Relaxed crystal structures

BiSc5Te4 (Immm), relaxed in r2SCAN+rVV10:
{"group": "Immm", "cell": {"a": 4.159, "b": 5.881, "c": 20.826}, "sites": [["Bi", "2a", 0, 0, 0], ["Sc", "2d", 0.5, 0, 0.5], ["Sc", "4j", 0.5, 0, 0.1007], ["Sc", "4j", 0.5, 0, 0.3], ["Te", "4i", 0, 0, 0.2006], ["Te", "4i", 0, 0, 0.3997]]}

Na2YBiTe4 (P2/m), relaxed in r2SCAN+rVV10:
{"group": "P2/m", "cell": {"a": 7.703, "b": 4.429, "c": 7.872, "beta": 108.9}, "sites": [["Bi", "1a", 0, 0, 0], ["Y", "1e", 0.5, 0.5, 0], ["Na", "1f", 0, 0.5, 0.5], ["Na", "1g", 0.5, 0, 0.5], ["Te", "2m", 0.742, 0, 0.2359], ["Te", "2n", 0.2502, 0.5, 0.239]]}

K2YBiTe4 (P2/m), relaxed in r2SCAN+rVV10:
{"group": "P2/m", "cell": {"a": 7.836, "b": 4.496, "c": 8.513, "beta": 107.65}, "sites": [["Bi", "1a", 0, 0, 0], ["Y", "1e", 0.5, 0.5, 0], ["K", "1f", 0, 0.5, 0.5], ["K", "1g", 0.5, 0, 0.5], ["Te", "2m", 0.7335, 0, 0.2118], ["Te", "2n", 0.2424, 0.5, 0.214]]}

Na2BiScTe4 (P2/m), relaxed in r2SCAN+rVV10:
{"group": "P2/m", "cell": {"a": 7.571, "b": 4.337, "c": 7.833, "beta": 108.5}, "sites": [["Bi", "1a", 0, 0, 0], ["Sc", "1e", 0.5, 0.5, 0], ["Na", "1f", 0, 0.5, 0.5], ["Na", "1g", 0.5, 0, 0.5], ["Te", "2m", 0.729, 0, 0.2253], ["Te", "2n", 0.2599, 0.5, 0.2342]]}

Na2LuBiTe4 (P2/m), relaxed in r2SCAN+rVV10:
{"group": "P2/m", "cell": {"a": 7.645, "b": 4.389, "c": 7.861, "beta": 108.72}, "sites": [["Bi", "1a", 0, 0, 0], ["Lu", "1e", 0.5, 0.5, 0], ["Na", "1f", 0, 0.5, 0.5], ["Na", "1g", 0.5, 0, 0.5], ["Te", "2m", 0.7366, 0, 0.2318], ["Te", "2n", 0.2542, 0.5, 0.2372]]}

Na2LuBiTe4 (Imma), relaxed in r2SCAN+rVV10:
{"group": "Imma", "cell": {"a": 8.819, "b": 8.953, "c": 12.59}, "sites": [["Na", "4a", 0, 0, 0], ["Bi", "4b", 0, 0, 0.5], ["Lu", "4c", 0.25, 0.25, 0.25], ["Na", "4d", 0.25, 0.25, 0.75], ["Te", "8h", 0, 0.0145, 0.2521], ["Te", "8i", 0.2475, 0.25, 0.4919]]}

Li2LuBiTe4 (P2/m), relaxed in r2SCAN+rVV10:
{"group": "P2/m", "cell": {"a": 7.514, "b": 4.309, "c": 7.455, "beta": 109.64}, "sites": [["Bi", "1a", 0, 0, 0], ["Lu", "1e", 0.5, 0.5, 0], ["Li", "1f", 0, 0.5, 0.5], ["Li", "1g", 0.5, 0, 0.5], ["Te", "2m", 0.7444, 0, 0.2521], ["Te", "2n", 0.2615, 0.5, 0.2589]]}

Na8Lu4Bi4HTe16 (C2/m), no spin, relaxed in r2SCAN+rVV10:
{"group": "C2/m", "cell": {"a": 15.327, "b": 17.487, "c": 9.055, "beta": 124.6}, "sites": [["H", "2a", 0, 0, 0], ["Lu", "4g", 0, 0.1191, 0], ["Lu", "4g", 0, 0.3741, 0], ["Bi", "4i", 0.2509, 0, -0.0044], ["Bi", "4e", 0.25, 0.25, 0], ["Na", "4h", 0, 0.1344, 0.5], ["Na", "4h", 0, 0.3744, 0.5], ["Na", "4i", 0.251, 0, 0.5017], ["Na", "4f", 0.25, 0.25, 0.5], ["Te", "4i", 0.9978, 0, 0.2614], ["Te", "8j", 0.9974, 0.2487, 0.2286], ["Te", "4i", 0.4969, 0, 0.2309], ["Te", "8j", 0.2404, 0.1232, 0.2345], ["Te", "8j", 0.2406, 0.3739, 0.2382]]}

Na3LuBi2Te6 (C2/m), relaxed in r2SCAN+rVV10:
{"group": "C2/m", "cell": {"a": 7.663, "b": 13.277, "c": 7.878, "beta": 108.92}, "sites": [["Lu", "2a", 0, 0, 0], ["Bi", "4g", 0, 0.3345, 0], ["Na", "2d", 0, 0.5, 0.5], ["Na", "4h", 0, 0.1743, 0.5], ["Te", "4i", 0.7552, 0, 0.2381], ["Te", "8j", 0.2403, 0.1622, 0.2353]]}

Na16Lu8Bi8HTe32 (C2/m), no spin, relaxed in r2SCAN+rVV10:
{"group": "C2/m", "cell": {"a": 15.316, "b": 17.496, "c": 18.14, "beta": 124.64}, "sites": [["H", "2a", 0, 0, 0], ["Lu", "4g", 0, 0.1191, 0], ["Lu", "4g", 0, 0.3732, 0], ["Lu", "4h", 0, 0.1251, 0.5], ["Lu", "4h", 0, 0.3759, 0.5], ["Bi", "4i", 0.2512, 0, 0.9979], ["Bi", "4e", 0.25, 0.25, 0], ["Bi", "4i", 0.2496, 0, 0.5002], ["Bi", "4f", 0.25, 0.25, 0.5], ["Na", "8j", -0.0005, 0.1295, 0.2531], ["Na", "8j", -0.0001, 0.3747, 0.2486], ["Na", "4i", 0.251, 0, 0.2508], ["Na", "4i", 0.75, 0, 0.25], ["Na", "8j", 0.2489, 0.2484, 0.2495], ["Te", "4i", 0.9975, 0, 0.129], ["Te", "8j", 0.9973, 0.2479, 0.1147], ["Te", "4i", 0.4973, 0, 0.1149], ["Te", "8j", 0.2408, 0.123, 0.1171], ["Te", "8j", 0.2411, 0.3738, 0.1195], ["Te", "4i", 0.9976, 0, 0.6156], ["Te", "8j", 0.9978, 0.2508, 0.6154], ["Te", "4i", 0.4973, 0, 0.6162], ["Te", "8j", 0.2415, 0.1253, 0.6188], ["Te", "8j", 0.2416, 0.3753, 0.6182]]}

Na2LuBiTe4 (R-3m), relaxed in r2SCAN+rVV10:
{"group": "R-3m", "cell": {"a": 4.383, "c": 44.897}, "sites": [["Lu", "3a", 0, 0, 0], ["Bi", "3b", 0, 0, 0.5], ["Na", "6c", 0, 0, 0.2517], ["Te", "6c", 0, 0, 0.1257], ["Te", "6c", 0, 0, 0.371]]}

Na2LuBiTe4 (P2/c), relaxed in r2SCAN+rVV10:
{"group": "P2/c", "cell": {"a": 7.87, "b": 8.82, "c": 7.609, "beta": 108.9}, "sites": [["Lu", "2e", 0, 0.1222, 0.25], ["Bi", "2e", 0, 0.6256, 0.25], ["Na", "2f", 0.5, 0.3771, 0.25], ["Na", "2f", 0.5, 0.8753, 0.25], ["Te", "4g", 0.2328, 0.1199, 0.9986], ["Te", "4g", 0.236, 0.6322, 0.99]]}
